Relaxed point defects in BaMg4Si2 (P42/mnm)

Each is one defect in a periodic cell, named by the atoms that it adds and removes. Nearby atoms may have rearranged, and its site needn't be the most stable one. Unless it was free, the lattice is the bulk crystal's, which may come from another functional.

One Ba vacancy (Ba7Mg32Si16), relaxed in r2SCAN:
55
Lattice="-8.7058 -8.7058 0 0 8.7058 8.779 -17.4116 17.4116 17.5579" pbc="T T T"
Si -6.25 -2.456 2.195
Mg -7.956 -2.923 4.383
Mg -5.783 -0.749 4.383
Mg -12.319 -1.436 6.563
Ba -8.706 0 6.623
Mg -5.093 1.436 6.563
Mg -7.27 3.613 6.563
Mg -1.436 5.093 6.563
Si -6.292 6.292 6.55
Si -15.52 1.891 8.783
Si -6.748 1.958 8.752
Ba -13.059 4.353 8.78
Ba -4.353 4.353 8.763
Mg -7.956 5.783 8.786
Si -1.958 6.748 8.752
Si -10.597 6.815 8.783
Mg -5.783 7.956 8.786
Mg -11.532 0.703 8.87
Mg -9.409 2.826 8.87
Si -11.196 2.49 10.974
Mg -15.965 3.605 10.974
Mg -10.152 5.101 10.974
Si -14.921 6.216 10.974
Mg -12.311 7.259 10.974
Ba -8.706 8.706 10.974
Mg -5.101 10.152 10.974
Mg -16.709 5.879 13.077
Mg -14.585 8.003 13.077
Ba -13.059 4.353 13.167
Si -19.37 6.748 13.196
Si -10.597 6.815 13.165
Mg -11.629 9.455 13.162
Si -6.815 10.597 13.165
Si -15.454 10.664 13.196
Mg -9.455 11.629 13.162
Ba -13.059 13.059 13.185
Ba -17.412 8.706 15.324
Mg -21.024 7.27 15.384
Mg -13.799 10.141 15.384
Si -11.119 11.119 15.397
Mg -15.976 12.319 15.384
Mg -10.141 13.799 15.384
Si -14.998 14.998 15.397
Mg -20.335 9.455 17.565
Mg -18.161 11.629 17.565
Mg -16.709 14.585 17.649
Mg -14.585 16.709 17.649
Si -19.867 11.162 19.753
Mg -24.658 12.289 19.753
Mg -18.871 13.829 19.753
Mg -20.994 15.952 19.753
Mg -13.829 18.871 19.753
Mg -20.238 18.114 21.856
Mg -18.114 20.238 21.856
Si -19.825 19.825 24.108

One Mg vacancy (Ba8Mg31Si16), relaxed in r2SCAN:
55
Lattice="-8.7058 -8.7058 0 0 8.7058 8.779 -17.4116 17.4116 17.5579" pbc="T T T"
Si -6.811 -6.812 0
Si -6.261 -2.479 2.199
Mg -7.962 -2.927 4.422
Si -10.586 -1.915 4.392
Mg -5.811 -0.758 4.374
Mg -5.137 1.445 6.534
Mg -12.296 -1.477 6.564
Ba -8.719 -0.001 6.58
Mg -7.282 3.6 6.579
Si -6.261 6.226 6.579
Mg -11.671 0.779 8.779
Si -15.223 1.811 8.779
Mg -9.455 2.923 8.779
Mg -7.962 5.788 8.779
Mg -5.769 7.895 8.779
Mg -15.985 3.566 10.88
Ba -8.705 8.776 10.917
Si -11.117 2.483 10.977
Mg -10.137 5.131 10.968
Si -14.948 6.264 10.959
Mg -12.287 7.309 10.967
Mg -5.051 10.141 11.021
Ba -13.073 4.359 13.145
Mg -16.668 5.779 13.136
Si -6.853 10.612 13.14
Mg -9.475 11.613 13.148
Si -19.292 6.791 13.166
Mg -14.516 7.948 13.183
Mg -11.62 9.443 13.201
Si -15.558 10.612 13.197
Ba -13.073 13.064 13.192
Mg -13.756 10.141 15.316
Mg -20.993 7.309 15.37
Ba -17.411 8.776 15.42
Si -11.117 11.189 15.36
Mg -10.137 13.837 15.369
Si -14.948 14.97 15.377
Mg -15.985 12.271 15.457
Mg -20.246 9.595 17.558
Ba -21.745 13.002 17.558
Ba -13.037 13.086 17.558
Mg -16.65 14.537 17.558
Si -19.313 15.481 17.558
Si -10.595 15.563 17.558
Mg -14.481 16.685 17.558
Mg -18.862 13.719 19.716
Si -19.969 11.086 19.825
Mg -24.693 12.306 19.758
Mg -21.002 15.934 19.773
Ba -17.425 17.411 19.757
Mg -13.843 18.857 19.803
Mg -20.326 18.149 21.915
Mg -18.181 20.319 21.968
Si -19.969 19.792 24.069
Mg -18.862 22.425 24.179

One Si vacancy (Ba8Mg32Si15), relaxed in r2SCAN:
55
Lattice="-8.7058 -8.7058 0 0 8.7058 8.779 -17.4116 17.4116 17.5579" pbc="T T T"
Ba -4.375 -4.375 0
Si -1.885 -1.885 0
Si -6.226 -2.457 2.189
Mg -3.605 -1.446 2.175
Mg -7.324 -5.03 2.268
Mg -7.965 -2.893 4.412
Si -10.575 -1.869 4.43
Mg -5.789 -0.759 4.385
Si -6.863 1.843 4.413
Ba -4.367 4.339 4.427
Mg -7.324 3.675 6.511
Mg -12.311 -1.446 6.604
Ba -8.715 -0.009 6.584
Si -6.226 6.249 6.59
Mg -11.618 0.761 8.779
Si -15.539 1.873 8.779
Mg -9.57 3.078 8.779
Ba -13.08 4.332 8.779
Mg -7.952 5.774 8.779
Si -10.634 6.777 8.779
Mg -5.789 7.956 8.779
Si -11.177 2.471 10.976
Mg -15.987 3.6 10.982
Mg -10.161 5.118 11.029
Si -14.94 6.235 10.976
Mg -12.294 7.25 11.029
Ba -8.724 8.688 10.967
Mg -5.106 10.13 10.982
Mg -16.671 5.812 13.145
Mg -14.495 7.946 13.173
Mg -11.599 9.446 13.191
Mg -9.465 11.622 13.163
Mg -21 7.25 15.308
Mg -10.161 13.823 15.308
Ba -17.429 8.688 15.37
Mg -13.812 10.13 15.355
Si -11.177 11.177 15.361
Mg -15.987 12.306 15.355
Si -14.94 14.941 15.361
Mg -20.343 9.46 17.558
Mg -18.162 11.623 17.558
Mg -16.65 14.499 17.558
Mg -14.334 16.547 17.558
Si -19.869 11.186 19.747
Mg -18.858 13.807 19.733
Ba -17.42 17.403 19.753
Mg -13.736 18.794 19.826
Ba -21.779 13.045 21.91
Si -19.281 15.542 21.907
Mg -20.305 18.152 21.924
Si -15.569 19.255 21.924
Mg -18.171 20.328 21.952
Mg -22.442 18.794 24.069
Si -19.869 19.891 24.148
Mg -18.858 22.513 24.162
